Relaxed crystal structures

Y3Ag4Ge4 (Immm), relaxed in r2SCAN:
{"group": "Immm", "cell": {"a": 4.315, "b": 7.094, "c": 14.448}, "sites": [["Y", "2a", 0, 0, 0], ["Y", "4j", 0.5, 0, 0.3733], ["Ag", "8l", 0, 0.3032, 0.3307], ["Ge", "4h", 0, 0.1823, 0.5], ["Ge", "4i", 0, 0, 0.2167]]}

Sc3Rh4Ge4 (Immm), relaxed in r2SCAN:
{"group": "Immm", "cell": {"a": 3.893, "b": 7.026, "c": 13.232}, "sites": [["Sc", "2a", 0, 0, 0], ["Sc", "4j", 0.5, 0, 0.3741], ["Rh", "8l", 0, 0.3004, 0.3276], ["Ge", "4h", 0, 0.1851, 0.5], ["Ge", "4i", 0, 0, 0.2204]]}

Sc3Pt4Ge4 (Immm), relaxed in r2SCAN:
{"group": "Immm", "cell": {"a": 4.02, "b": 7.001, "c": 13.405}, "sites": [["Sc", "2a", 0, 0, 0], ["Sc", "4j", 0.5, 0, 0.3767], ["Pt", "8l", 0, 0.2962, 0.3278], ["Ge", "4h", 0, 0.1839, 0.5], ["Ge", "4i", 0, 0, 0.2206]]}

Lu3Pt4Ge4 (Immm), relaxed in r2SCAN:
{"group": "Immm", "cell": {"a": 4.106, "b": 7.042, "c": 13.652}, "sites": [["Lu", "2a", 0, 0, 0], ["Lu", "4j", 0.5, 0, 0.3752], ["Pt", "8l", 0, 0.2975, 0.3275], ["Ge", "4h", 0, 0.1858, 0.5], ["Ge", "4i", 0, 0, 0.2207]]}

Zr3Rh4Ge4 (Immm), relaxed in r2SCAN:
{"group": "Immm", "cell": {"a": 3.909, "b": 6.969, "c": 13.325}, "sites": [["Zr", "2a", 0, 0, 0], ["Zr", "4j", 0.5, 0, 0.3749], ["Rh", "8l", 0, 0.296, 0.3255], ["Ge", "4h", 0, 0.1953, 0.5], ["Ge", "4i", 0, 0, 0.2162]]}

Hf3Rh4Ge4 (Immm), relaxed in r2SCAN:
{"group": "Immm", "cell": {"a": 3.876, "b": 6.961, "c": 13.251}, "sites": [["Hf", "2a", 0, 0, 0], ["Hf", "4j", 0.5, 0, 0.3749], ["Rh", "8l", 0, 0.2955, 0.3262], ["Ge", "4h", 0, 0.1941, 0.5], ["Ge", "4i", 0, 0, 0.2167]]}

Zr3Pt4Ge4 (Immm), relaxed in r2SCAN:
{"group": "Immm", "cell": {"a": 4.092, "b": 6.919, "c": 13.369}, "sites": [["Zr", "2a", 0, 0, 0], ["Zr", "4j", 0.5, 0, 0.3774], ["Pt", "8l", 0, 0.2926, 0.3254], ["Ge", "4h", 0, 0.1907, 0.5], ["Ge", "4i", 0, 0, 0.2109]]}

Sc3Pd4Ge4 (Immm), relaxed in r2SCAN:
{"group": "Immm", "cell": {"a": 4.007, "b": 6.991, "c": 13.427}, "sites": [["Sc", "2a", 0, 0, 0], ["Sc", "4j", 0.5, 0, 0.3769], ["Pd", "8l", 0, 0.2984, 0.3255], ["Ge", "4h", 0, 0.1863, 0.5], ["Ge", "4i", 0, 0, 0.2202]]}

Lu3Rh4Ge4 (Immm), relaxed in r2SCAN:
{"group": "Immm", "cell": {"a": 3.985, "b": 7.069, "c": 13.483}, "sites": [["Lu", "2a", 0, 0, 0], ["Lu", "4j", 0.5, 0, 0.3732], ["Rh", "8l", 0, 0.3015, 0.327], ["Ge", "4h", 0, 0.1865, 0.5], ["Ge", "4i", 0, 0, 0.2197]]}
